Relaxed surfaces of AlMoNbO6 (Cmmm)

Miller indices refer to the conventional cell with roughly a = 6.6 Å, b = 6.6 Å, c = 8.8 Å. A slab's termination, or an adsorbate's site, needn't be the most stable one. Unless it was free, the lattice is the bulk crystal's, which may come from another functional.

A (100) slab with H added as an adsorbate (12 Al, 1 H, 12 Mo, 12 Nb and 72 O atoms, net moment 1.4 μB), relaxed in RPBE with the first 66 atoms held:
109
Lattice="11.0924 0 0 -3.0227 10.6726 0 0 0 24.12" pbc="T T F"
O 0 0 6.121
O 4.034 5.336 6.121
O 8.713 1.817 6.266
O 6.432 3.542 6.266
O 1.638 7.129 6.265
O -0.644 8.855 6.265
O 2.431 0.799 7.348
Nb 9.875 0.879 7.31
O 0.114 2.561 7.349
O 3.928 2.778 7.346
Nb 5.212 4.404 7.31
O 1.599 4.529 7.348
O 6.468 6.144 7.349
Nb 2.859 6.269 7.31
O 4.142 7.893 7.348
O 7.957 8.109 7.348
Nb -1.804 9.795 7.31
O 5.638 9.873 7.346
O 6.455 1.203 7.431
O 8.696 4.165 7.423
O -0.626 6.508 7.426
O 1.614 9.47 7.428
Al 7.574 2.681 7.457
Al 0.496 7.991 7.457
Mo 4.536 0.764 7.571
Al 2.02 2.667 7.624
Mo -0.455 4.538 7.58
Mo 8.525 6.135 7.58
Al 6.05 8.006 7.624
Mo 3.534 9.908 7.571
O 4.034 5.335 8.801
O -3.023 10.671 8.801
O 8.695 1.825 8.866
O 6.444 3.526 8.866
O 1.627 7.147 8.867
O -0.624 8.849 8.867
O 4.408 0.858 9.494
O 2.02 2.671 9.486
O -0.376 4.475 9.494
O 8.443 6.194 9.494
O 6.054 8.007 9.486
O 3.659 9.811 9.494
Al 0 0 10.81
Al 5.546 0 10.81
O 1.945 0.147 10.808
O 6.66 1.473 10.808
Nb 3.228 1.753 10.81
O -0.388 1.912 10.808
Mo 8.601 1.884 10.81
O 4.423 3.424 10.812
Mo 6.527 3.452 10.81
Nb 0.807 3.583 10.81
O 8.467 3.863 10.812
O 2.089 5.189 10.812
Al -1.511 5.336 10.81
Al 4.035 5.336 10.81
O 5.98 5.484 10.808
O -0.397 6.81 10.808
Nb 7.263 7.089 10.81
Mo 1.543 7.22 10.81
O 3.646 7.248 10.808
Mo -0.531 8.789 10.81
O 8.458 8.761 10.812
Nb 4.842 8.92 10.81
O 1.409 9.199 10.812
O 6.124 10.525 10.812
O 4.45 0.842 12.149
O -0.403 4.508 12.138
O 8.447 6.193 12.133
O 3.641 9.83 12.149
O 2.023 2.676 12.187
O 6.049 7.996 12.161
O -0.002 0.006 12.833
O 8.677 1.804 12.782
O 4.069 5.301 12.795
O 1.653 7.151 12.832
O -0.628 8.856 12.777
O 6.433 3.515 12.851
Mo 4.471 0.804 14.038
Al 2.018 2.677 14.02
Mo -0.489 4.567 14.046
Al 6.038 8.024 14.003
Nb 5.183 4.559 14.127
Mo 8.571 6.097 14.079
Mo 3.562 9.889 14.063
Al 7.566 2.65 14.174
O 8.694 4.122 14.231
O 6.424 6.128 14.244
O -0.583 6.519 14.245
Al 0.477 8.041 14.174
O 1.613 9.512 14.224
O 2.448 0.815 14.311
Nb 9.902 0.937 14.319
O 6.402 1.189 14.282
O 0.107 2.567 14.304
O 3.946 2.786 14.294
O 1.614 4.561 14.305
O 4.129 7.884 14.297
O 7.928 8.126 14.306
Nb -1.885 9.718 14.318
O 5.627 9.87 14.291
Nb 2.731 6.3 14.395
O 8.686 1.789 15.391
O -0.655 8.881 15.377
O 11.084 0.012 15.51
O 6.47 3.563 15.471
O 4.034 5.324 15.455
O 1.62 7.194 15.482
H 6.229 3.1 16.282

A (100) slab (12 Al, 12 Mo, 12 Nb and 72 O atoms, net moment 1.4 μB), relaxed in RPBE with the first 66 atoms held:
108
Lattice="11.0924 0 0 -3.0227 10.6726 0 0 0 24.12" pbc="T T F"
O 0 0 6.121
O 4.034 5.336 6.121
O 8.713 1.817 6.266
O 6.432 3.542 6.266
O 1.638 7.129 6.265
O -0.644 8.855 6.265
O 2.431 0.799 7.348
Nb 9.875 0.879 7.31
O 0.114 2.561 7.349
O 3.928 2.778 7.346
Nb 5.212 4.404 7.31
O 1.599 4.529 7.348
O 6.468 6.144 7.349
Nb 2.859 6.269 7.31
O 4.142 7.893 7.348
O 7.957 8.109 7.348
Nb -1.804 9.795 7.31
O 5.638 9.873 7.346
O 6.455 1.203 7.431
O 8.696 4.165 7.423
O -0.626 6.508 7.426
O 1.614 9.47 7.428
Al 7.574 2.681 7.457
Al 0.496 7.991 7.457
Mo 4.536 0.764 7.571
Al 2.02 2.667 7.624
Mo -0.455 4.538 7.58
Mo 8.525 6.135 7.58
Al 6.05 8.006 7.624
Mo 3.534 9.908 7.571
O 4.034 5.335 8.801
O -3.023 10.671 8.801
O 8.695 1.825 8.866
O 6.444 3.526 8.866
O 1.627 7.147 8.867
O -0.624 8.849 8.867
O 4.408 0.858 9.494
O 2.02 2.671 9.486
O -0.376 4.475 9.494
O 8.443 6.194 9.494
O 6.054 8.007 9.486
O 3.659 9.811 9.494
Al 0 0 10.81
Al 5.546 0 10.81
O 1.945 0.147 10.808
O 6.66 1.473 10.808
Nb 3.228 1.753 10.81
O -0.388 1.912 10.808
Mo 8.601 1.884 10.81
O 4.423 3.424 10.812
Mo 6.527 3.452 10.81
Nb 0.807 3.583 10.81
O 8.467 3.863 10.812
O 2.089 5.189 10.812
Al -1.511 5.336 10.81
Al 4.035 5.336 10.81
O 5.98 5.484 10.808
O -0.397 6.81 10.808
Nb 7.263 7.089 10.81
Mo 1.543 7.22 10.81
O 3.646 7.248 10.808
Mo -0.531 8.789 10.81
O 8.458 8.761 10.812
Nb 4.842 8.92 10.81
O 1.409 9.199 10.812
O 6.124 10.525 10.812
O 4.445 0.835 12.145
O -0.404 4.502 12.147
O 8.461 6.186 12.136
O 3.642 9.829 12.143
O 2.021 2.664 12.181
O 6.055 8.002 12.156
O 0.002 0.005 12.825
O 8.683 1.812 12.759
O 6.44 3.521 12.759
O 4.032 5.335 12.825
O 1.634 7.158 12.761
O -0.622 8.851 12.762
Mo 4.485 0.803 14.035
Al 2.02 2.667 14.017
Mo -0.465 4.545 14.037
Al 6.048 8.007 14.002
Mo 8.559 6.11 14.069
Mo 3.561 9.889 14.06
O 6.417 1.189 14.213
Al 7.561 2.663 14.166
O 8.705 4.134 14.203
O -0.592 6.506 14.212
Al 0.511 8.009 14.166
O 1.617 9.512 14.212
O 2.448 0.8 14.295
Nb 9.889 0.898 14.316
O 0.104 2.571 14.3
O 3.933 2.765 14.297
O 1.592 4.537 14.298
Nb 5.259 4.465 14.317
O 6.456 6.147 14.285
Nb 2.84 6.25 14.315
O 4.146 7.895 14.283
O 7.949 8.124 14.288
Nb -1.849 9.732 14.316
O 5.64 9.868 14.284
O 8.695 1.795 15.359
O 6.433 3.54 15.358
O 1.656 7.157 15.361
O -0.638 8.86 15.36
O 0.005 0.007 15.504
O 4.031 5.332 15.504
